Relaxed structures from a DFT study of an adatom of Ti on free-standing monolayer GaS

They can include metastable forms and reference structures, such as a clean host or a free molecule. Learned potentials proposed many of the starting structures, and made any amorphous part.

A slab (Ga72S72Ti, charge -1, net moment 1 μB), relaxed in HSE06:
145
Lattice="21.5908 0 0 -10.7954 18.6982 0 0 0 21" pbc="T T F"
S 8.809 17.538 7.72
S 0.043 2.206 7.779
S -8.884 17.603 7.819
S 7.198 2.084 8.107
S 10.809 2.078 8.114
S 14.421 2.078 8.112
S 5.402 5.185 8.105
S 9.01 5.192 8.109
S 12.617 5.19 8.116
S 16.228 5.185 8.135
S -3.589 8.299 8.137
S -0.009 8.298 8.13
S 3.588 8.299 8.1
S 7.202 8.304 8.105
S 10.809 8.303 8.106
S 14.409 8.301 8.125
S -5.401 11.431 8.112
S -1.81 11.42 8.126
S 1.785 11.414 8.105
S 5.386 11.41 8.081
S 9.008 11.422 8.088
S 12.596 11.426 8.103
S -3.61 14.546 8.108
S -0.016 14.541 8.108
S 3.574 14.525 8.079
S 7.186 14.518 8.138
S 5.376 17.646 8.129
S -1.812 17.661 8.102
S 1.787 17.655 8.094
S 18.044 2.042 8.196
S 3.58 2.072 8.22
S -1.791 5.176 8.22
S 1.789 5.176 8.221
S -7.221 14.559 8.176
S 10.803 14.569 8.181
S -5.422 17.676 8.181
Ga 10.719 18.675 8.438
Ga 8.977 15.669 9.137
Ga 7.202 0.016 9.187
Ga 14.38 0 9.172
Ga -1.664 3.054 9.218
Ga 1.701 3.053 9.221
Ga 5.415 3.126 9.204
Ga 9.005 3.114 9.175
Ga 12.622 3.111 9.179
Ga 16.229 3.108 9.202
Ga 3.615 6.232 9.195
Ga 7.202 6.224 9.171
Ga 10.815 6.226 9.174
Ga 14.427 6.216 9.192
Ga -1.798 9.339 9.211
Ga 1.788 9.335 9.182
Ga 5.387 9.338 9.159
Ga 9.007 9.346 9.163
Ga 12.608 9.346 9.175
Ga -5.381 9.351 9.189
Ga 7.191 12.428 9.158
Ga -3.606 12.469 9.184
Ga -0.009 12.46 9.176
Ga 3.589 12.453 9.156
Ga 10.799 12.456 9.18
Ga 14.389 12.458 9.189
Ga -5.395 15.579 9.206
Ga -1.814 15.584 9.174
Ga 1.791 15.577 9.161
Ga 5.364 15.56 9.165
Ga -9.011 15.708 9.192
Ga 7.267 18.618 9.16
Ga -7.299 18.659 9.2
Ga -0.006 18.692 9.167
Ga -3.592 6.234 9.274
Ga -0.01 6.251 9.288
Ga 10.527 18.617 10.77
Ga 20.149 2.169 11.519
Ga 7.217 0.017 11.639
Ga 9.013 3.117 11.638
Ga 12.635 3.109 11.642
Ga 7.208 6.229 11.633
Ga 10.819 6.226 11.634
Ga 3.623 6.261 11.642
Ga 1.786 9.346 11.644
Ga 5.392 9.345 11.62
Ga 9.01 9.348 11.625
Ga 12.609 9.345 11.638
Ga -5.38 9.362 11.649
Ga 7.185 12.42 11.608
Ga -3.605 12.476 11.648
Ga -0.006 12.467 11.635
Ga 3.588 12.452 11.618
Ga 10.801 12.456 11.633
Ga 14.392 12.464 11.64
Ga 5.352 15.541 11.617
Ga -1.81 15.586 11.638
Ga 1.79 15.577 11.625
Ga 8.973 15.65 11.648
Ga -0.005 18.693 11.628
Ga 3.568 18.694 11.625
Ga 1.712 3.118 11.747
Ga 5.426 3.134 11.655
Ga 16.271 3.107 11.653
Ga -3.515 6.227 11.732
Ga -0.087 6.232 11.742
Ga 14.44 6.21 11.655
Ga -1.798 9.35 11.678
Ga -5.395 15.581 11.658
Ga -9.016 15.731 11.691
Ga 7.2 18.569 11.68
Ga -7.277 18.668 11.706
S 18.065 1.975 12.632
S 7.169 14.488 12.632
S 10.785 14.564 12.644
S 3.614 2.088 12.677
S 7.222 2.086 12.72
S 10.816 2.074 12.692
S 14.43 2.065 12.701
S 5.42 5.208 12.721
S 9.015 5.196 12.697
S 12.611 5.188 12.704
S 16.215 5.173 12.735
S 1.843 5.252 12.689
S 3.61 8.332 12.709
S 7.205 8.314 12.682
S 10.804 8.305 12.695
S 14.404 8.306 12.699
S -3.614 8.359 12.742
S -5.405 11.442 12.714
S 1.798 11.434 12.694
S 5.387 11.412 12.69
S 8.998 11.421 12.696
S 12.592 11.423 12.71
S -1.803 11.452 12.71
S -7.209 14.536 12.676
S -3.594 14.55 12.723
S -0.008 14.549 12.694
S 3.568 14.514 12.7
S 5.308 17.602 12.68
S -5.37 17.679 12.678
S -1.795 17.662 12.707
S 1.776 17.652 12.697
S -1.809 5.231 12.769
S 0.014 8.363 12.75
Ti -0.012 0.088 13.099
S -8.737 17.544 13.137
S 8.713 17.46 13.06
S 0.092 2.481 13.28

A slab (Ga72S72Ti, charge -2), relaxed in HSE06:
145
Lattice="21.5908 0 0 -10.7954 18.6982 0 0 0 21" pbc="T T F"
S 0.034 2.237 7.69
S -8.82 17.562 7.698
S 8.832 17.613 7.704
S 7.196 2.087 8.108
S 10.802 2.082 8.132
S 14.405 2.072 8.136
S 5.393 5.196 8.118
S 8.999 5.204 8.13
S 12.602 5.196 8.141
S -0.017 8.291 8.15
S 3.583 8.305 8.129
S 7.192 8.321 8.14
S 10.791 8.321 8.137
S 14.392 8.307 8.149
S -5.399 11.417 8.122
S -1.808 11.408 8.143
S 1.787 11.414 8.142
S 5.388 11.432 8.144
S 12.579 11.44 8.123
S 8.976 11.451 8.136
S -7.19 14.538 8.144
S -3.591 14.533 8.104
S -0.005 14.534 8.127
S 3.587 14.528 8.14
S -1.8 17.658 8.108
S 1.797 17.652 8.127
S 18.007 2.02 8.215
S 3.57 2.072 8.204
S 1.779 5.186 8.209
S 16.212 5.187 8.153
S -3.595 8.283 8.156
S 7.185 14.546 8.219
S 10.797 14.599 8.187
S 5.392 17.632 8.206
S -5.399 17.668 8.161
Ga 0.016 -0.001 8.326
S -1.803 5.151 8.254
Ga 7.205 0.012 9.185
Ga -1.669 2.999 9.19
Ga 1.669 3.04 9.189
Ga 5.401 3.124 9.197
Ga 8.994 3.12 9.187
Ga 12.614 3.112 9.202
Ga 16.212 3.106 9.223
Ga 3.594 6.23 9.211
Ga 7.187 6.238 9.192
Ga 10.801 6.242 9.198
Ga 14.414 6.221 9.215
Ga -5.386 9.342 9.205
Ga -1.805 9.329 9.23
Ga 1.779 9.332 9.21
Ga 5.375 9.355 9.201
Ga 8.992 9.379 9.203
Ga 12.592 9.367 9.201
Ga -3.605 12.462 9.191
Ga -0.009 12.455 9.2
Ga 3.586 12.459 9.22
Ga 10.777 12.496 9.197
Ga 14.389 12.46 9.19
Ga -5.382 15.572 9.189
Ga -1.804 15.579 9.18
Ga 1.799 15.571 9.2
Ga -8.979 15.71 9.156
Ga 8.968 15.744 9.169
Ga -7.316 18.638 9.155
Ga 7.301 18.601 9.232
Ga 0 18.69 9.184
Ga 3.596 18.693 9.217
Ga -0.012 6.237 9.304
Ga 17.988 6.219 9.299
Ga 7.18 12.462 9.278
Ga 5.364 15.559 9.294
Ga -10.733 18.625 10.641
Ga 20.145 1.983 11.445
Ga 9.597 16.435 11.461
Ga 7.202 0.012 11.636
Ga 5.403 3.126 11.646
Ga 8.997 3.122 11.649
Ga 14.389 12.464 11.643
Ga 10.751 12.553 11.644
Ga -5.371 15.584 11.642
Ga -1.808 15.583 11.643
Ga -0.013 18.692 11.644
Ga 1.661 3.051 11.71
Ga 12.625 3.112 11.664
Ga 16.261 3.097 11.669
Ga 3.583 6.232 11.661
Ga 7.19 6.241 11.654
Ga 10.804 6.245 11.658
Ga 14.425 6.219 11.678
Ga -1.809 9.335 11.697
Ga 1.769 9.333 11.673
Ga -5.388 9.353 11.665
Ga 5.367 9.351 11.66
Ga 8.992 9.397 11.665
Ga 12.585 9.382 11.663
Ga -3.611 12.47 11.655
Ga -0.017 12.46 11.661
Ga 3.576 12.451 11.686
Ga 7.147 12.533 11.735
Ga 1.787 15.566 11.662
Ga -8.922 15.696 11.677
Ga -7.335 18.653 11.66
Ga 3.565 18.684 11.669
Ga -3.524 6.208 11.757
Ga -0.096 6.206 11.759
Ga 5.407 15.483 11.751
Ga 7.191 18.513 11.776
S 18.061 1.978 12.62
S 3.585 2.067 12.636
S 10.802 14.691 12.581
S 7.201 2.084 12.718
S 10.798 2.078 12.706
S 14.414 2.072 12.728
S 1.811 5.199 12.699
S 5.402 5.195 12.726
S 8.999 5.201 12.712
S 12.594 5.197 12.723
S 3.584 8.301 12.731
S 7.194 8.32 12.709
S 10.79 8.324 12.719
S 14.384 8.322 12.716
S -5.41 11.435 12.72
S -1.82 11.439 12.725
S 1.767 11.414 12.729
S 5.352 11.383 12.748
S 8.998 11.46 12.735
S 12.566 11.474 12.708
S -7.148 14.526 12.691
S -3.588 14.545 12.723
S -0.029 14.543 12.716
S -5.387 17.677 12.655
S -1.809 17.662 12.711
S 1.753 17.652 12.724
S -1.817 5.197 12.774
S 16.197 5.171 12.754
S -3.625 8.345 12.761
S -0.005 8.34 12.77
S 3.517 14.505 12.763
S 7.147 14.505 12.771
S 5.27 17.596 12.753
Ti 21.482 0.014 12.942
S -8.773 17.545 13.103
S 0.064 2.355 13.256
S 8.632 17.5 13.31

A slab (Ga72S72Ti, charge +2, net moment 2 μB), relaxed in rev-vdW-DF2:
145
Lattice="21.6599 0 0 -10.83 18.7581 0 0 0 21" pbc="T T F"
S 0 2.127 7.516
S -7.182 14.567 7.517
S 7.183 14.568 7.518
S 10.83 14.563 7.495
S -9.002 17.729 7.496
S 9.003 17.729 7.496
S 3.621 2.095 7.574
S 7.227 2.087 7.581
S 10.83 2.086 7.582
S 14.434 2.087 7.581
S 18.04 2.094 7.574
S -1.809 5.22 7.571
S 1.81 5.22 7.57
S 5.419 5.212 7.579
S 9.027 5.209 7.582
S 12.634 5.209 7.582
S 16.241 5.212 7.579
S -3.611 8.336 7.577
S 0 8.339 7.574
S 3.611 8.336 7.577
S 7.221 8.332 7.579
S 10.83 8.329 7.581
S 14.44 8.332 7.579
S 9.021 11.448 7.574
S 12.64 11.448 7.573
S -5.408 11.454 7.571
S -1.803 11.462 7.574
S 1.803 11.462 7.574
S 5.409 11.454 7.571
S -3.599 14.588 7.571
S 0.001 14.59 7.577
S 3.6 14.588 7.571
S -5.4 17.719 7.573
S -1.801 17.718 7.579
S 1.802 17.718 7.579
S 5.401 17.719 7.574
Ga 0 0.026 8.495
Ga -9.002 15.618 8.494
Ga 9.003 15.618 8.495
Ga 3.625 0.008 8.61
Ga 18.036 0.008 8.611
Ga -1.811 3.146 8.645
Ga 1.812 3.146 8.645
Ga -7.205 12.489 8.645
Ga 7.206 12.489 8.645
Ga 10.83 12.488 8.609
Ga -5.394 15.627 8.645
Ga 5.395 15.627 8.645
Ga 7.243 0.012 8.672
Ga 10.83 0.006 8.675
Ga 14.418 0.011 8.672
Ga 5.437 3.139 8.672
Ga 9.034 3.13 8.677
Ga 12.627 3.13 8.677
Ga 16.224 3.139 8.672
Ga 7.226 6.249 8.675
Ga 10.83 6.243 8.677
Ga 14.434 6.249 8.675
Ga 0 6.262 8.664
Ga 3.617 6.258 8.67
Ga 18.043 6.258 8.67
Ga -1.804 9.379 8.669
Ga 1.805 9.379 8.669
Ga 5.413 9.369 8.67
Ga 9.025 9.353 8.672
Ga 12.636 9.353 8.672
Ga 16.247 9.369 8.67
Ga -3.601 12.5 8.664
Ga 0 12.504 8.669
Ga 3.602 12.5 8.664
Ga -1.796 15.634 8.67
Ga 1.797 15.634 8.67
Ga 0 0.103 10.946
Ga -8.935 15.579 10.946
Ga 8.936 15.58 10.947
Ga 7.256 0.015 11.135
Ga 10.83 0.007 11.137
Ga 14.405 0.015 11.135
Ga 3.747 0.078 11.085
Ga 17.914 0.078 11.086
Ga 5.447 3.149 11.135
Ga 9.035 3.132 11.14
Ga 12.626 3.132 11.14
Ga 16.214 3.149 11.135
Ga -1.819 3.15 11.108
Ga 1.819 3.15 11.107
Ga 7.227 6.249 11.137
Ga 10.83 6.241 11.14
Ga 14.434 6.249 11.137
Ga 0 6.261 11.125
Ga 3.616 6.258 11.132
Ga 18.044 6.258 11.132
Ga 9.021 9.34 11.135
Ga 12.64 9.34 11.135
Ga -1.804 9.379 11.13
Ga 1.805 9.379 11.13
Ga 5.413 9.37 11.132
Ga 16.248 9.37 11.131
Ga 10.83 12.346 11.083
Ga -7.206 12.481 11.108
Ga -3.603 12.501 11.125
Ga 0 12.504 11.13
Ga 3.603 12.501 11.125
Ga 7.206 12.481 11.108
Ga -5.387 15.631 11.107
Ga -1.796 15.633 11.132
Ga 1.797 15.633 11.132
Ga 5.388 15.631 11.108
S 10.831 14.654 12.106
S -9.081 17.683 12.104
S 9.083 17.683 12.106
S 0.001 2.065 12.186
S 3.611 2.092 12.226
S 7.226 2.087 12.238
S 10.83 2.084 12.238
S 14.435 2.087 12.238
S 18.049 2.092 12.226
S -1.804 5.205 12.22
S 1.805 5.205 12.22
S 5.416 5.215 12.236
S 9.026 5.21 12.238
S 12.635 5.21 12.238
S 16.244 5.215 12.236
S -3.609 8.337 12.229
S 0 8.334 12.225
S 3.61 8.337 12.229
S 7.217 8.334 12.236
S 10.83 8.33 12.238
S 14.444 8.334 12.236
S -5.419 11.466 12.22
S -1.807 11.464 12.225
S 1.807 11.464 12.225
S 5.42 11.466 12.221
S 9.019 11.458 12.226
S 12.642 11.458 12.226
S -7.236 14.599 12.186
S -3.615 14.591 12.22
S 0 14.588 12.229
S 3.616 14.591 12.22
S 7.237 14.599 12.187
S -5.407 17.712 12.226
S -1.8 17.714 12.236
S 1.801 17.714 12.236
S 5.408 17.712 12.226
Ti 10.832 16.672 13.505

A slab (Ga72S72Ti, charge +1, net moment 3 μB), relaxed in rev-vdW-DF2:
145
Lattice="21.6599 0 0 -10.83 18.7581 0 0 0 21" pbc="T T F"
S 0 2.129 7.506
S -8.985 17.693 7.506
S 8.985 17.692 7.505
S 3.62 2.089 7.552
S 7.224 2.086 7.565
S 10.83 2.084 7.565
S 14.436 2.086 7.565
S 18.04 2.09 7.552
S -1.809 5.223 7.559
S 1.809 5.223 7.559
S 5.419 5.213 7.565
S 9.027 5.211 7.565
S 12.634 5.211 7.565
S 16.242 5.213 7.565
S -3.611 8.34 7.565
S 0 8.34 7.566
S 3.612 8.339 7.566
S 7.22 8.336 7.565
S 10.83 8.335 7.564
S 14.44 8.337 7.565
S -5.413 11.461 7.565
S -1.804 11.463 7.567
S 1.805 11.463 7.567
S 5.414 11.461 7.565
S 9.024 11.458 7.565
S 12.636 11.458 7.565
S -7.21 14.58 7.558
S -3.606 14.588 7.566
S 0 14.589 7.567
S 3.607 14.587 7.565
S 7.211 14.579 7.557
S 10.83 14.577 7.551
S -5.401 17.713 7.558
S -1.801 17.716 7.565
S 1.802 17.716 7.565
S 5.402 17.713 7.557
Ga 0 -0.001 8.419
Ga 3.63 0.004 8.625
Ga 18.03 0.005 8.624
Ga 1.82 3.14 8.625
Ga 19.841 3.141 8.626
Ga 9.019 15.611 8.624
Ga 12.64 15.611 8.624
Ga 7.233 0.003 8.657
Ga 10.83 0.002 8.659
Ga 14.428 0.003 8.656
Ga 5.43 3.135 8.654
Ga 9.031 3.131 8.658
Ga 12.629 3.131 8.658
Ga 16.231 3.135 8.653
Ga 0 6.262 8.652
Ga 3.62 6.262 8.657
Ga 7.227 6.255 8.658
Ga 10.83 6.252 8.658
Ga 14.434 6.255 8.658
Ga 18.041 6.262 8.657
Ga -1.806 9.382 8.659
Ga 1.807 9.382 8.659
Ga 5.417 9.378 8.659
Ga 9.026 9.371 8.658
Ga 12.634 9.371 8.658
Ga 16.243 9.378 8.659
Ga -3.608 12.503 8.659
Ga 0 12.505 8.66
Ga 3.609 12.502 8.659
Ga 7.217 12.493 8.656
Ga 10.83 12.488 8.653
Ga 14.444 12.493 8.656
Ga -5.406 15.627 8.652
Ga -1.801 15.632 8.659
Ga 1.802 15.631 8.659
Ga 5.407 15.627 8.651
Ga 0.002 0.002 10.848
Ga 3.664 0.04 11.091
Ga 7.236 0.003 11.117
Ga 10.83 0.002 11.12
Ga 14.424 0.003 11.117
Ga 17.996 0.04 11.09
Ga 5.444 3.143 11.117
Ga 9.034 3.131 11.119
Ga 12.627 3.131 11.119
Ga 16.216 3.142 11.117
Ga 1.867 3.153 11.091
Ga 19.793 3.153 11.091
Ga 0 6.258 11.111
Ga 3.621 6.264 11.118
Ga 7.229 6.257 11.118
Ga 10.83 6.253 11.119
Ga 14.432 6.257 11.118
Ga 18.039 6.264 11.118
Ga -1.806 9.381 11.12
Ga 1.806 9.381 11.12
Ga 5.417 9.377 11.12
Ga 9.026 9.369 11.118
Ga 12.635 9.369 11.118
Ga 16.243 9.377 11.12
Ga -3.609 12.503 11.119
Ga 0.001 12.505 11.12
Ga 3.61 12.503 11.119
Ga 7.216 12.489 11.117
Ga 10.831 12.472 11.116
Ga 14.445 12.489 11.117
Ga -5.41 15.629 11.111
Ga -1.803 15.632 11.119
Ga 1.803 15.632 11.119
Ga 5.411 15.629 11.11
Ga 9.034 15.564 11.09
Ga 12.627 15.564 11.09
S -9.033 17.721 12.149
S 9.035 17.721 12.147
S 0 2.074 12.15
S 3.623 2.092 12.218
S 7.227 2.086 12.213
S 10.83 2.085 12.215
S 14.433 2.085 12.213
S 18.037 2.091 12.219
S -1.808 5.208 12.205
S 1.808 5.209 12.206
S 5.42 5.216 12.214
S 9.027 5.212 12.214
S 12.634 5.211 12.214
S 16.24 5.215 12.213
S -3.611 8.338 12.215
S 0 8.332 12.211
S 3.611 8.338 12.215
S 7.221 8.336 12.214
S 10.83 8.335 12.214
S 14.44 8.336 12.214
S -5.414 11.461 12.215
S -1.805 11.463 12.213
S 1.806 11.463 12.213
S 5.415 11.461 12.215
S 9.024 11.456 12.213
S 12.637 11.456 12.214
S -7.224 14.587 12.205
S -3.614 14.592 12.21
S 0 14.59 12.214
S 3.615 14.592 12.21
S 7.224 14.587 12.204
S 10.831 14.574 12.218
S -5.414 17.719 12.205
S -1.803 17.716 12.215
S 1.803 17.716 12.215
S 5.415 17.72 12.204
Ti -0.001 -0.001 13.495

A slab (Ga72S72Ti), relaxed in rev-vdW-DF2:
145
Lattice="21.6599 0 0 -10.83 18.7581 0 0 0 21" pbc="T T F"
S 0.033 2.08 7.33
S -1.814 5.295 7.31
S 5.337 17.682 7.309
S 9.046 17.69 7.331
S 18.05 2.085 7.354
S 1.816 5.217 7.421
S 3.619 8.338 7.431
S -3.626 8.351 7.438
S 0.001 8.368 7.409
S -1.82 11.477 7.434
S 1.798 11.468 7.419
S 5.419 11.455 7.431
S -0.02 14.596 7.434
S 3.584 14.573 7.409
S 7.22 14.577 7.421
S -9.018 17.712 7.425
S 1.785 17.722 7.438
S 3.625 2.091 7.452
S 7.237 2.091 7.471
S 10.865 2.089 7.488
S 5.434 5.211 7.451
S 9.05 5.204 7.484
S 12.662 5.195 7.491
S 7.237 8.327 7.457
S 10.848 8.318 7.483
S 14.453 8.304 7.487
S 9.035 11.446 7.451
S 12.638 11.445 7.471
S -5.427 11.463 7.46
S -7.226 14.588 7.451
S -3.625 14.598 7.451
S 10.831 14.573 7.451
S -5.416 17.722 7.451
S -1.811 17.727 7.46
S 14.528 2.107 7.61
S 16.269 5.123 7.611
Ga 7.179 18.707 8.348
Ga 21.641 0.011 8.442
Ga -1.781 3.187 8.35
Ga 3.608 0.002 8.531
Ga 1.784 3.123 8.477
Ga -3.581 6.273 8.547
Ga -0.017 6.271 8.468
Ga 3.621 6.257 8.523
Ga -1.813 9.389 8.517
Ga 1.806 9.388 8.512
Ga 5.424 9.374 8.53
Ga -3.62 12.511 8.54
Ga -0.007 12.509 8.519
Ga 3.603 12.5 8.512
Ga 7.222 12.493 8.523
Ga -5.425 15.637 8.544
Ga -1.815 15.638 8.54
Ga 1.792 15.634 8.517
Ga 5.391 15.638 8.468
Ga 12.632 15.632 8.531
Ga 9.017 15.651 8.477
Ga 3.607 18.723 8.547
Ga 7.218 0.004 8.554
Ga 10.831 -0.001 8.561
Ga 5.43 3.134 8.551
Ga 9.052 3.12 8.573
Ga 12.667 3.126 8.611
Ga 7.239 6.247 8.556
Ga 10.862 6.234 8.582
Ga 14.456 6.226 8.612
Ga -5.414 9.379 8.561
Ga 9.039 9.366 8.556
Ga 12.654 9.359 8.572
Ga 10.831 12.489 8.551
Ga 14.436 12.505 8.554
Ga 16.399 3.037 8.786
Ga 17.832 0.137 10.777
Ga 19.629 3.247 10.779
Ga 21.654 0.004 10.907
Ga 1.779 3.181 10.948
Ga -0.018 6.284 10.928
Ga 5.379 15.632 10.928
Ga 8.964 15.626 10.948
Ga 3.59 0.015 10.99
Ga 7.206 0.005 11.013
Ga 5.407 3.136 11.011
Ga 9.046 3.118 11.034
Ga 7.233 6.248 11.017
Ga 10.865 6.232 11.045
Ga -3.593 6.287 11.01
Ga 3.618 6.262 10.982
Ga -5.415 9.385 11.021
Ga -1.809 9.396 10.979
Ga 1.805 9.39 10.97
Ga 5.42 9.376 10.99
Ga 9.036 9.37 11.016
Ga 12.653 9.365 11.034
Ga -3.622 12.515 11
Ga -0.007 12.509 10.979
Ga 3.6 12.499 10.97
Ga 7.216 12.494 10.982
Ga 10.818 12.507 11.011
Ga 14.429 12.515 11.013
Ga -5.436 15.644 11.005
Ga -1.82 15.637 11
Ga 1.788 15.627 10.979
Ga 12.612 15.641 10.989
Ga 3.589 18.727 11.01
Ga -0.005 18.755 11.021
Ga 12.696 3.115 11.062
Ga 14.48 6.205 11.062
Ga 16.666 2.881 11.374
S -1.769 5.236 12.039
S 1.78 5.233 12.049
S 7.188 14.6 12.049
S 5.412 17.673 12.039
S 8.969 17.818 12.047
S 14.495 2.029 12.109
S -0.115 2.08 12.05
S 3.553 2.105 12.071
S 7.206 2.087 12.107
S 10.849 2.072 12.126
S 5.407 5.218 12.098
S 9.032 5.206 12.119
S 16.32 5.189 12.108
S 3.605 8.342 12.073
S 7.219 8.337 12.098
S 10.838 8.333 12.119
S 14.46 8.327 12.126
S -3.595 8.369 12.103
S 0.005 8.352 12.053
S -5.424 11.48 12.102
S -1.808 11.476 12.078
S 1.801 11.466 12.07
S 5.408 11.465 12.073
S 9.014 11.466 12.097
S 12.625 11.474 12.106
S -7.25 14.609 12.096
S -3.63 14.601 12.092
S -0.012 14.586 12.078
S 3.6 14.577 12.052
S 10.783 14.629 12.071
S -9.07 17.742 12.063
S -5.447 17.732 12.096
S -1.824 17.715 12.102
S 1.785 17.687 12.103
S 12.66 5.196 12.164
Ti 19.141 1.455 12.544
S 17.559 2.369 13.691

A slab (Ga72S72Ti, charge -1, net moment 1 μB), relaxed in r2SCAN+rVV10:
145
Lattice="21.4627 0 0 -10.7314 18.5873 0 0 0 21" pbc="T T F"
S 0.042 2.224 7.743
S -8.811 17.493 7.794
S 8.773 17.459 7.765
S 7.159 2.077 8.119
S 10.745 2.071 8.135
S 14.332 2.069 8.134
S 5.372 5.165 8.118
S 8.956 5.169 8.129
S 12.538 5.165 8.138
S 16.126 5.159 8.149
S -0.01 8.257 8.144
S 3.569 8.26 8.122
S 7.159 8.266 8.131
S 10.742 8.263 8.132
S 14.32 8.259 8.15
S -5.371 11.367 8.135
S -1.799 11.356 8.148
S 1.776 11.353 8.132
S 5.358 11.356 8.113
S 8.952 11.366 8.118
S 12.516 11.367 8.129
S 3.557 14.446 8.113
S -3.585 14.461 8.125
S -0.013 14.459 8.133
S -1.798 17.559 8.121
S 1.78 17.554 8.123
S 17.928 2.028 8.221
S 3.563 2.067 8.218
S -1.785 5.151 8.237
S 1.782 5.16 8.222
S -3.57 8.253 8.155
S -7.175 14.472 8.191
S 7.151 14.452 8.189
S 10.728 14.496 8.218
S 5.349 17.547 8.171
S -5.379 17.572 8.189
Ga 21.437 0.019 8.429
Ga 7.162 0.022 9.209
Ga 10.726 -0.002 9.197
Ga 14.294 0.008 9.211
Ga -1.648 3.035 9.218
Ga 1.684 3.04 9.214
Ga 5.384 3.114 9.218
Ga 8.95 3.102 9.201
Ga 12.545 3.098 9.21
Ga 16.127 3.097 9.23
Ga 3.594 6.202 9.217
Ga 7.158 6.195 9.199
Ga 10.749 6.197 9.205
Ga 14.338 6.184 9.222
Ga -5.35 9.299 9.22
Ga -1.789 9.287 9.237
Ga 1.775 9.284 9.212
Ga 5.354 9.293 9.194
Ga 8.952 9.301 9.199
Ga 12.53 9.3 9.209
Ga -3.585 12.399 9.213
Ga -0.009 12.39 9.208
Ga 3.568 12.386 9.196
Ga 7.151 12.367 9.204
Ga 10.732 12.392 9.219
Ga 14.302 12.388 9.22
Ga -5.36 15.489 9.228
Ga -1.802 15.495 9.203
Ga 1.782 15.489 9.2
Ga 5.33 15.474 9.218
Ga -8.953 15.628 9.206
Ga 8.931 15.61 9.197
Ga -7.256 18.549 9.198
Ga 7.229 18.51 9.212
Ga -3.579 6.201 9.297
Ga -0.006 6.22 9.303
Ga 10.507 18.453 10.729
Ga 20.038 2.106 11.477
Ga 7.168 0.023 11.636
Ga 10.719 0 11.634
Ga 14.268 0.004 11.639
Ga 5.392 3.12 11.645
Ga 8.956 3.104 11.64
Ga 12.557 3.097 11.649
Ga 3.597 6.221 11.641
Ga 7.162 6.197 11.637
Ga 10.752 6.195 11.641
Ga 5.356 9.294 11.631
Ga 8.954 9.301 11.638
Ga 12.531 9.298 11.648
Ga -0.01 12.394 11.644
Ga 3.562 12.38 11.634
Ga 7.141 12.356 11.629
Ga 10.731 12.393 11.647
Ga 14.303 12.394 11.647
Ga -1.804 15.497 11.643
Ga 1.776 15.488 11.64
Ga 5.315 15.45 11.646
Ga 1.694 3.092 11.712
Ga 16.171 3.094 11.655
Ga -3.501 6.183 11.729
Ga -0.087 6.188 11.732
Ga 14.351 6.178 11.661
Ga -5.348 9.306 11.656
Ga -1.79 9.291 11.681
Ga 1.77 9.287 11.65
Ga -3.587 12.404 11.653
Ga -5.365 15.492 11.656
Ga -8.963 15.644 11.68
Ga 8.92 15.603 11.683
Ga 7.144 18.452 11.713
Ga -7.241 18.561 11.679
S 17.967 1.979 12.629
S 3.584 2.078 12.661
S 7.172 2.079 12.727
S 10.747 2.067 12.705
S 14.343 2.061 12.719
S -1.799 5.16 12.74
S 1.825 5.209 12.689
S 5.384 5.177 12.728
S 8.957 5.17 12.71
S 12.533 5.163 12.719
S 3.583 8.278 12.721
S 7.159 8.268 12.699
S 10.738 8.261 12.713
S 14.316 8.261 12.714
S 5.352 11.346 12.713
S -5.375 11.376 12.728
S -1.797 11.381 12.723
S 1.781 11.362 12.711
S 8.943 11.36 12.723
S 12.515 11.363 12.73
S 3.537 14.427 12.728
S 7.124 14.407 12.666
S -7.168 14.458 12.686
S -3.578 14.467 12.735
S -0.015 14.464 12.71
S 10.724 14.495 12.658
S 5.257 17.503 12.715
S -5.35 17.581 12.677
S -1.794 17.562 12.718
S 1.755 17.552 12.716
S 16.116 5.146 12.751
S -3.591 8.301 12.753
S 0.008 8.301 12.76
Ti 21.392 0.061 13.045
S -8.713 17.463 13.115
S 8.615 17.36 13.163
S 0.092 2.423 13.257
